Relaxed structures: Ag(111) on TaC(001) (rock salt structure)

The metal film is strained to fit the substrate, and the learned potential PET-MAD placed it. DFT then relaxed the substrate's upper half and the film's two nearest planes, with the rest of the film rigid.

The substrate's slab alone (40 C and 40 Ta atoms), relaxed in r2SCAN+rVV10:
80
Lattice="3.1496 9.4489 0 -9.4489 3.1496 0 0 0 27.7088" pbc="T T F"
C -1.576 1.574 5.5
C -7.875 4.724 5.5
C -4.726 4.724 5.5
C -1.576 4.723 5.5
C 1.574 4.723 5.5
C -4.726 7.873 5.5
C -1.576 7.873 5.5
C 1.574 7.873 5.5
C -4.726 11.023 5.5
C -1.576 11.023 5.5
Ta -6.3 3.149 5.703
Ta -3.15 3.149 5.703
Ta -0.001 3.149 5.703
Ta -6.3 6.299 5.703
Ta -3.15 6.298 5.703
Ta -0.001 6.298 5.703
Ta -6.3 9.448 5.703
Ta -3.15 9.448 5.703
Ta -0.001 9.448 5.703
Ta 3.149 9.448 5.703
C 0 0 7.799
Ta -4.724 1.575 7.799
Ta -1.575 1.575 7.799
C -6.299 3.15 7.799
C -3.15 3.15 7.799
C 0 3.15 7.799
Ta -7.874 4.724 7.799
Ta -4.724 4.724 7.799
Ta -1.575 4.724 7.799
Ta 1.575 4.724 7.799
C -6.299 6.299 7.799
C -3.15 6.299 7.799
C 0 6.299 7.799
Ta -4.724 7.874 7.799
Ta -1.575 7.874 7.799
Ta 1.575 7.874 7.799
C -6.299 9.449 7.799
C -3.15 9.449 7.799
C 0 9.449 7.799
Ta -4.724 11.024 7.799
Ta -0.001 0.001 9.939
Ta -6.3 3.151 9.939
Ta -3.15 3.151 9.939
Ta -0.001 3.151 9.939
Ta -6.3 6.3 9.939
Ta -3.15 6.3 9.939
Ta -0.001 6.3 9.939
Ta -6.3 9.45 9.939
Ta -3.15 9.45 9.939
Ta -0.001 9.45 9.939
C -4.725 1.576 10.06
C -1.575 1.576 10.06
C -7.875 4.725 10.06
C -4.725 4.725 10.06
C -1.575 4.725 10.06
C 1.574 4.725 10.06
C -4.725 7.875 10.06
C -1.575 7.875 10.06
C 1.574 7.875 10.06
C -4.725 11.025 10.06
Ta -4.725 1.576 12.105
Ta -1.575 1.576 12.105
Ta -7.875 4.725 12.105
Ta -4.725 4.725 12.105
Ta -1.575 4.725 12.106
Ta 1.574 4.725 12.105
Ta -4.725 7.875 12.106
Ta -1.575 7.875 12.106
Ta 1.574 7.875 12.105
Ta -4.725 11.025 12.105
C -0.001 0.001 12.293
C -6.3 3.151 12.293
C -3.15 3.151 12.293
C -0.001 3.151 12.293
C -6.3 6.3 12.293
C -3.15 6.3 12.293
C -0.001 6.3 12.293
C -6.3 9.45 12.293
C -3.15 9.45 12.293
C -0.001 9.45 12.293

The strained film alone (60 Ag atoms), relaxed in r2SCAN+rVV10:
60
Lattice="3.1496 9.4489 0 -9.4489 3.1496 0 0 0 27.7088" pbc="T T F"
Ag -2.058 1.099 14.452
Ag 0.461 2.359 14.452
Ag -4.368 2.569 14.452
Ag -1.848 3.829 14.452
Ag -6.678 4.039 14.452
Ag 0.671 5.089 14.452
Ag -4.158 5.299 14.452
Ag -1.638 6.559 14.452
Ag -6.468 6.769 14.452
Ag 0.881 7.819 14.452
Ag -3.948 8.029 14.452
Ag -1.428 9.289 14.452
Ag -6.258 9.498 14.452
Ag -3.738 10.758 14.452
Ag -6.048 12.228 14.452
Ag -1.128 2.388 16.898
Ag -5.957 2.598 16.898
Ag -3.438 3.858 16.898
Ag -8.267 4.068 16.898
Ag -0.918 5.118 16.898
Ag -5.747 5.328 16.898
Ag 1.602 6.377 16.898
Ag -3.228 6.587 16.898
Ag -8.057 6.797 16.898
Ag -0.708 7.847 16.898
Ag -5.537 8.057 16.898
Ag 1.812 9.107 16.898
Ag -3.018 9.317 16.898
Ag -0.498 10.577 16.898
Ag -5.327 10.787 16.898
Ag -0.404 0.943 19.328
Ag -2.714 2.412 19.328
Ag -7.543 2.622 19.328
Ag -0.194 3.672 19.328
Ag -5.023 3.882 19.328
Ag -2.504 5.142 19.328
Ag -7.333 5.352 19.328
Ag 0.016 6.402 19.328
Ag -4.813 6.612 19.328
Ag 2.536 7.662 19.328
Ag -2.294 7.872 19.328
Ag -7.123 8.082 19.328
Ag 0.226 9.132 19.328
Ag -4.603 9.342 19.328
Ag -2.084 10.602 19.328
Ag -2.014 1.013 21.681
Ag 0.506 2.272 21.681
Ag -4.324 2.482 21.681
Ag -1.804 3.742 21.681
Ag -6.633 3.952 21.681
Ag 0.716 5.002 21.681
Ag -4.114 5.212 21.681
Ag -1.594 6.472 21.681
Ag -6.423 6.682 21.681
Ag 0.926 7.732 21.681
Ag -3.903 7.942 21.681
Ag -1.384 9.202 21.681
Ag -6.213 9.412 21.681
Ag -3.694 10.671 21.681
Ag -6.003 12.141 21.681
